Relaxed surfaces of ScCu5Ga7 (Imm2)

Miller indices refer to the conventional cell with roughly a = 5.2 Å, b = 8.8 Å, c = 8.5 Å. A slab's termination, or an adsorbate's site, needn't be the most stable one. Unless it was free, the lattice is the bulk crystal's, which may come from another functional.

A (001) slab (10 Cu, 14 Ga and 2 Sc atoms), relaxed in r2SCAN with the first 12 atoms held:
26
Lattice="5.1268 0 0 0 8.6663 0 0 0 22.0396" pbc="T T F"
Sc 0 0 10.344
Ga 2.563 1.619 10.256
Ga 2.563 7.047 10.256
Ga 0 2.936 10.392
Ga 0 5.731 10.392
Ga 2.563 4.333 11.648
Ga 2.563 0 12.298
Cu 1.293 2.147 12.415
Cu 3.833 2.147 12.415
Cu 1.293 6.519 12.415
Cu 3.833 6.519 12.415
Cu 0 4.333 12.521
Ga 0 0 7.56
Ga 0 4.333 7.937
Ga 2.563 4.333 8.005
Cu 1.248 2.154 8.232
Cu 3.878 2.154 8.232
Cu 1.248 6.512 8.232
Cu 3.878 6.512 8.232
Cu 2.563 0 8.335
Ga 0 0 13.46
Sc 2.563 4.333 14.431
Ga 0 2.652 14.581
Ga 0 6.015 14.581
Ga 2.563 1.357 14.757
Ga 2.563 7.309 14.757

A (001) slab (10 Cu, 14 Ga and 2 Sc atoms), relaxed in r2SCAN with the first 13 atoms held:
26
Lattice="5.1268 0 0 0 8.6663 0 0 0 22.0396" pbc="T T F"
Ga 0 0 6.31
Ga 0 4.333 6.687
Ga 2.563 4.333 6.755
Cu 1.248 2.154 6.982
Cu 3.878 2.154 6.982
Cu 1.248 6.512 6.982
Cu 3.878 6.512 6.982
Cu 2.563 0 7.085
Ga 2.563 1.619 9.006
Ga 2.563 7.047 9.006
Sc 0 0 9.094
Ga 0 2.936 9.142
Ga 0 5.731 9.142
Ga 2.563 4.333 10.327
Ga 2.563 0 11.039
Cu 1.285 2.155 11.168
Cu 3.842 2.155 11.168
Cu 1.285 6.511 11.168
Cu 3.842 6.511 11.168
Cu 0 4.333 11.438
Ga 0 0 12.2
Sc 2.563 4.333 13.14
Ga 0 2.585 13.362
Ga 0 6.081 13.362
Ga 2.563 1.349 13.508
Ga 2.563 7.317 13.508

A (001) slab (10 Cu, 14 Ga and 2 Sc atoms), relaxed in r2SCAN with the first 13 atoms held:
26
Lattice="5.1268 0 0 0 8.6663 0 0 0 22.0396" pbc="T T F"
Ga 2.563 1.357 6.032
Ga 2.563 7.309 6.032
Ga 0 2.652 6.209
Ga 0 6.015 6.209
Sc 2.563 4.333 6.359
Ga 0 0 7.33
Cu 0 4.333 8.269
Cu 1.293 2.147 8.374
Cu 3.833 2.147 8.374
Cu 1.293 6.519 8.374
Cu 3.833 6.519 8.374
Ga 2.563 0 8.492
Ga 2.563 4.333 9.142
Sc 0 0 10.308
Ga 0 2.991 10.447
Ga 0 5.675 10.447
Ga 2.563 1.783 10.56
Ga 2.563 6.883 10.56
Cu 2.563 0 12.338
Cu 1.243 2.154 12.598
Cu 3.884 2.154 12.598
Cu 1.243 6.513 12.598
Cu 3.884 6.513 12.598
Ga 2.563 4.333 12.83
Ga 0 4.333 12.941
Ga 0 0 13.156

A (001) slab with H added as an adsorbate (20 Cu, 28 Ga, 1 H and 4 Sc atoms), relaxed in r2SCAN with the first 26 atoms held:
53
Lattice="5.1268 8.6663 0 -5.1268 8.6663 0 0 0 22.0396" pbc="T T F"
Ga -2.563 7.309 6.032
Ga 2.563 7.309 6.032
Ga -2.563 10.024 6.032
Ga 2.563 10.024 6.032
Ga 0 2.652 6.209
Ga 0 6.015 6.209
Ga 0 11.318 6.209
Ga 0 14.681 6.209
Sc -2.563 4.333 6.359
Sc 2.563 4.333 6.359
Ga 0 0 7.33
Ga 0 8.666 7.33
Cu 0 4.333 8.269
Cu 0 12.999 8.269
Cu -3.833 6.519 8.374
Cu -1.293 6.519 8.374
Cu 1.293 6.519 8.374
Cu 3.833 6.519 8.374
Cu -3.833 10.813 8.374
Cu -1.293 10.813 8.374
Cu 1.293 10.813 8.374
Cu 3.833 10.813 8.374
Ga -2.563 8.666 8.492
Ga 2.563 8.666 8.492
Ga -2.563 4.333 9.142
Ga 2.563 4.333 9.142
Sc -5.088 8.663 10.308
Sc -0.038 8.663 10.308
Ga 0.028 2.999 10.449
Ga -0.028 11.665 10.449
Ga 0.024 5.686 10.463
Ga -0.024 14.352 10.463
Ga -2.563 6.915 10.55
Ga 2.563 6.973 10.578
Ga 2.563 10.334 10.556
Ga -2.563 10.396 10.586
Ga -2.563 4.347 12.28
Cu -2.563 8.678 12.437
Cu 2.563 8.675 12.416
Cu -1.248 2.192 12.563
Cu 1.228 2.165 12.601
Cu 1.235 6.51 12.602
Cu -1.228 10.832 12.601
Cu 1.248 10.858 12.563
Cu -1.235 15.176 12.602
Cu -3.876 6.559 12.66
Cu -1.251 6.559 12.66
Ga 2.563 4.332 12.804
Ga -0.035 4.354 13.007
Ga 0.035 13.02 13.007
Ga 0.111 8.712 13.155
Ga 5.015 8.712 13.155
H -2.563 7.316 13.535

A (001) slab with H added as an adsorbate (20 Cu, 28 Ga, 1 H and 4 Sc atoms), relaxed in r2SCAN with the first 26 atoms held:
53
Lattice="5.1268 8.6663 0 -5.1268 8.6663 0 0 0 22.0396" pbc="T T F"
Ga -2.563 7.309 6.032
Ga 2.563 7.309 6.032
Ga -2.563 10.024 6.032
Ga 2.563 10.024 6.032
Ga 0 2.652 6.209
Ga 0 6.015 6.209
Ga 0 11.318 6.209
Ga 0 14.681 6.209
Sc -2.563 4.333 6.359
Sc 2.563 4.333 6.359
Ga 0 0 7.33
Ga 0 8.666 7.33
Cu 0 4.333 8.269
Cu 0 12.999 8.269
Cu -3.833 6.519 8.374
Cu -1.293 6.519 8.374
Cu 1.293 6.519 8.374
Cu 3.833 6.519 8.374
Cu -3.833 10.813 8.374
Cu -1.293 10.813 8.374
Cu 1.293 10.813 8.374
Cu 3.833 10.813 8.374
Ga -2.563 8.666 8.492
Ga 2.563 8.666 8.492
Ga -2.563 4.333 9.142
Ga 2.563 4.333 9.142
Sc 0 8.666 10.31
Ga 0 3 10.436
Ga 0 14.333 10.436
Ga 0 5.674 10.456
Ga 0 11.658 10.456
Ga -2.55 6.91 10.554
Ga 2.55 6.91 10.554
Ga -2.55 10.422 10.554
Ga 2.55 10.422 10.554
Sc 0 0 10.666
Cu -2.544 8.666 12.338
Cu 2.544 8.666 12.338
Cu -1.243 2.16 12.554
Cu 1.243 2.16 12.554
Cu -1.246 6.508 12.598
Cu 1.246 6.508 12.598
Cu -1.246 10.824 12.598
Cu 1.246 10.824 12.598
Cu -1.243 15.173 12.554
Cu 1.243 15.173 12.554
Ga -2.563 4.333 12.855
Ga 0 4.321 12.941
Ga 2.563 4.333 12.855
Ga 0 13.011 12.941
Ga 0 8.666 13.147
Ga 0 0 13.434
H 0 0 14.986

A (001) slab with H added as an adsorbate (20 Cu, 28 Ga, 1 H and 4 Sc atoms), relaxed in r2SCAN with the first 26 atoms held:
53
Lattice="5.1268 8.6663 0 -5.1268 8.6663 0 0 0 22.0396" pbc="T T F"
Ga 0 0 6.31
Ga 0 8.666 6.31
Ga 0 4.333 6.687
Ga 0 12.999 6.687
Ga -2.563 4.333 6.755
Ga 2.563 4.333 6.755
Cu -1.248 2.154 6.982
Cu 1.248 2.154 6.982
Cu -1.248 6.512 6.982
Cu 1.248 6.512 6.982
Cu -1.248 10.821 6.982
Cu 1.248 10.821 6.982
Cu -1.248 15.178 6.982
Cu 1.248 15.178 6.982
Cu -2.563 8.666 7.085
Cu 2.563 8.666 7.085
Ga -2.563 7.047 9.006
Ga 2.563 7.047 9.006
Ga -2.563 10.285 9.006
Ga 2.563 10.285 9.006
Sc 0 0 9.094
Ga 0 2.936 9.142
Ga 0 5.731 9.142
Sc 0 8.666 9.094
Ga 0 11.602 9.142
Ga 0 14.397 9.142
Ga -2.49 4.322 10.362
Ga 2.554 4.352 10.417
Ga -2.599 8.66 10.999
Ga 2.554 8.688 11.041
Cu 3.816 6.518 11.149
Cu -1.289 10.828 11.121
Cu -1.29 6.533 11.168
Cu 1.345 10.904 11.16
Cu 1.285 15.125 11.159
Cu -1.206 2.094 11.263
Cu 0.077 4.343 11.277
Cu 1.252 6.577 11.253
Cu -3.831 10.792 11.402
Cu -0.07 13.006 11.478
Ga -0.005 8.677 12.126
Ga 0 17.306 12.181
Sc -2.527 12.893 13.233
Sc 2.313 13.048 13.183
Ga -0.253 3.155 13.416
Ga -0.095 5.923 13.359
Ga 0.05 11.199 13.378
Ga -0.039 14.867 13.39
Ga -2.544 7.261 13.497
Ga 2.566 7.311 13.519
Ga -2.186 9.841 13.467
Ga 2.547 10.036 13.528
H 1.139 3.131 14.338

A (001) slab (20 Cu, 28 Ga and 4 Sc atoms), relaxed in r2SCAN with the first 26 atoms held:
52
Lattice="5.1268 8.6663 0 -5.1268 8.6663 0 0 0 22.0396" pbc="T T F"
Ga -2.563 7.309 6.032
Ga 2.563 7.309 6.032
Ga -2.563 10.024 6.032
Ga 2.563 10.024 6.032
Ga 0 2.652 6.209
Ga 0 6.015 6.209
Ga 0 11.318 6.209
Ga 0 14.681 6.209
Sc -2.563 4.333 6.359
Sc 2.563 4.333 6.359
Ga 0 0 7.33
Ga 0 8.666 7.33
Cu 0 4.333 8.269
Cu 0 12.999 8.269
Cu -3.833 6.519 8.374
Cu -1.293 6.519 8.374
Cu 1.293 6.519 8.374
Cu 3.833 6.519 8.374
Cu -3.833 10.813 8.374
Cu -1.293 10.813 8.374
Cu 1.293 10.813 8.374
Cu 3.833 10.813 8.374
Ga -2.563 8.666 8.492
Ga 2.563 8.666 8.492
Ga -2.563 4.333 9.142
Ga 2.563 4.333 9.142
Sc -5.122 8.667 10.317
Sc -0.004 8.667 10.317
Ga -0.001 2.986 10.452
Ga 0.003 5.682 10.451
Ga 0.001 11.652 10.452
Ga -0.003 14.348 10.451
Ga -2.563 6.926 10.566
Ga 2.563 6.937 10.567
Ga -2.563 10.408 10.566
Ga 2.563 10.398 10.567
Cu -2.563 8.667 12.371
Cu 2.563 8.667 12.382
Cu -1.248 2.158 12.599
Cu 1.246 2.154 12.6
Cu -1.245 6.513 12.598
Cu 1.248 6.51 12.6
Cu -1.246 10.821 12.6
Cu 1.248 10.824 12.599
Cu -1.248 15.176 12.6
Cu 1.245 15.179 12.598
Ga -2.563 4.336 12.863
Ga 0 4.334 12.922
Ga -2.563 12.997 12.868
Ga 0 13 12.922
Ga 0.004 8.667 13.162
Ga 5.123 8.667 13.162

A (001) slab with O2H added as an adsorbate (20 Cu, 28 Ga, 1 H, 2 O and 4 Sc atoms), relaxed in r2SCAN with the first 26 atoms held:
55
Lattice="5.1268 8.6663 0 -5.1268 8.6663 0 0 0 22.0396" pbc="T T F"
Ga 0 0 6.31
Ga 0 8.666 6.31
Ga 0 4.333 6.687
Ga 0 12.999 6.687
Ga -2.563 4.333 6.755
Ga 2.563 4.333 6.755
Cu -1.248 2.154 6.982
Cu 1.248 2.154 6.982
Cu -1.248 6.512 6.982
Cu 1.248 6.512 6.982
Cu -1.248 10.821 6.982
Cu 1.248 10.821 6.982
Cu -1.248 15.178 6.982
Cu 1.248 15.178 6.982
Cu -2.563 8.666 7.085
Cu 2.563 8.666 7.085
Ga -2.563 7.047 9.006
Ga 2.563 7.047 9.006
Ga -2.563 10.285 9.006
Ga 2.563 10.285 9.006
Sc 0 0 9.094
Ga 0 2.936 9.142
Ga 0 5.731 9.142
Sc 0 8.666 9.094
Ga 0 11.602 9.142
Ga 0 14.397 9.142
Ga 2.56 13.002 10.384
Ga 2.559 4.333 10.713
Ga -2.56 8.667 11.037
Ga 2.566 8.667 11.035
Cu -3.836 6.504 11.145
Cu -1.289 6.503 11.148
Cu 1.291 10.83 11.137
Cu 3.835 10.832 11.145
Cu 1.271 6.525 11.155
Cu 3.85 6.515 11.173
Cu -3.855 10.808 11.165
Cu -1.276 10.818 11.173
Cu 0.013 4.333 11.526
Cu -0.009 13 11.519
Ga -5.124 8.667 12.183
Ga 0.005 8.664 12.184
Sc 2.561 13 13.173
Ga -0.053 2.508 13.366
Ga -0.04 6.15 13.371
Ga 0.053 11.172 13.366
Ga 0.051 14.835 13.373
Ga -2.56 7.303 13.516
Ga 2.549 7.376 13.532
Ga -2.57 9.96 13.52
Ga 2.555 10.028 13.514
Sc -2.474 13.022 13.704
O -1.862 13.058 15.551
O 1.816 4.193 15.698
H 1.754 3.261 15.966

A (001) slab with O2H added as an adsorbate (20 Cu, 28 Ga, 1 H, 2 O and 4 Sc atoms), relaxed in r2SCAN with the first 26 atoms held:
55
Lattice="5.1268 8.6663 0 -5.1268 8.6663 0 0 0 22.0396" pbc="T T F"
Ga 0 0 6.31
Ga 0 8.666 6.31
Ga 0 4.333 6.687
Ga 0 12.999 6.687
Ga -2.563 4.333 6.755
Ga 2.563 4.333 6.755
Cu -1.248 2.154 6.982
Cu 1.248 2.154 6.982
Cu -1.248 6.512 6.982
Cu 1.248 6.512 6.982
Cu -1.248 10.821 6.982
Cu 1.248 10.821 6.982
Cu -1.248 15.178 6.982
Cu 1.248 15.178 6.982
Cu -2.563 8.666 7.085
Cu 2.563 8.666 7.085
Ga -2.563 7.047 9.006
Ga 2.563 7.047 9.006
Ga -2.563 10.285 9.006
Ga 2.563 10.285 9.006
Sc 0 0 9.094
Ga 0 2.936 9.142
Ga 0 5.731 9.142
Sc 0 8.666 9.094
Ga 0 11.602 9.142
Ga 0 14.397 9.142
Ga -2.553 4.332 10.391
Ga 2.555 4.332 10.612
Ga -2.567 8.663 11.028
Ga 2.563 8.668 11.03
Cu -1.287 6.505 11.146
Cu 1.288 10.832 11.147
Cu -3.837 6.497 11.154
Cu 1.274 6.52 11.171
Cu 3.853 6.521 11.159
Cu -3.852 10.814 11.183
Cu -1.279 10.815 11.168
Cu 3.841 10.827 11.157
Cu 0.011 4.332 11.52
Cu -0.011 13 11.503
Ga -0.003 8.667 12.186
Ga 5.123 8.663 12.186
Sc 2.552 12.996 13.18
Ga -0.044 2.519 13.387
Ga -0.041 6.142 13.376
Ga 0.031 11.18 13.375
Ga 0.025 14.82 13.378
Ga -2.568 7.291 13.513
Ga 2.559 7.379 13.525
Ga -2.561 9.946 13.517
Ga 2.55 10.03 13.512
Sc -2.539 12.999 13.553
O 2.386 4.178 15.375
H 1.367 2.922 16.285
O 1.966 3.624 16.591

A (001) slab (20 Cu, 28 Ga and 4 Sc atoms), relaxed in r2SCAN with the first 26 atoms held:
52
Lattice="5.1268 8.6663 0 -5.1268 8.6663 0 0 0 22.0396" pbc="T T F"
Ga 0 0 6.31
Ga 0 8.666 6.31
Ga 0 4.333 6.687
Ga 0 12.999 6.687
Ga -2.563 4.333 6.755
Ga 2.563 4.333 6.755
Cu -1.248 2.154 6.982
Cu 1.248 2.154 6.982
Cu -1.248 6.512 6.982
Cu 1.248 6.512 6.982
Cu -1.248 10.821 6.982
Cu 1.248 10.821 6.982
Cu -1.248 15.178 6.982
Cu 1.248 15.178 6.982
Cu -2.563 8.666 7.085
Cu 2.563 8.666 7.085
Ga -2.563 7.047 9.006
Ga 2.563 7.047 9.006
Ga -2.563 10.285 9.006
Ga 2.563 10.285 9.006
Sc 0 0 9.094
Ga 0 2.936 9.142
Ga 0 5.731 9.142
Sc 0 8.666 9.094
Ga 0 11.602 9.142
Ga 0 14.397 9.142
Ga -2.562 4.333 10.379
Ga 2.56 4.333 10.384
Ga -2.563 8.667 11.032
Ga 2.563 8.666 11.032
Cu -3.843 6.511 11.177
Cu -1.283 6.514 11.18
Cu 1.281 6.515 11.178
Cu 3.844 6.512 11.175
Cu -3.845 10.818 11.179
Cu -1.283 10.82 11.175
Cu 1.284 10.822 11.176
Cu 3.844 10.819 11.179
Cu 0.001 4.333 11.446
Cu -0.002 12.999 11.444
Ga -5.126 8.666 12.201
Ga 0.001 8.667 12.201
Sc -2.558 13 13.184
Sc 2.556 12.999 13.181
Ga -0.001 2.577 13.388
Ga 0.001 6.089 13.388
Ga -0.002 11.24 13.383
Ga -0.004 14.759 13.384
Ga -2.567 7.319 13.523
Ga 2.566 7.321 13.527
Ga -2.56 10.013 13.525
Ga 2.559 10.014 13.523
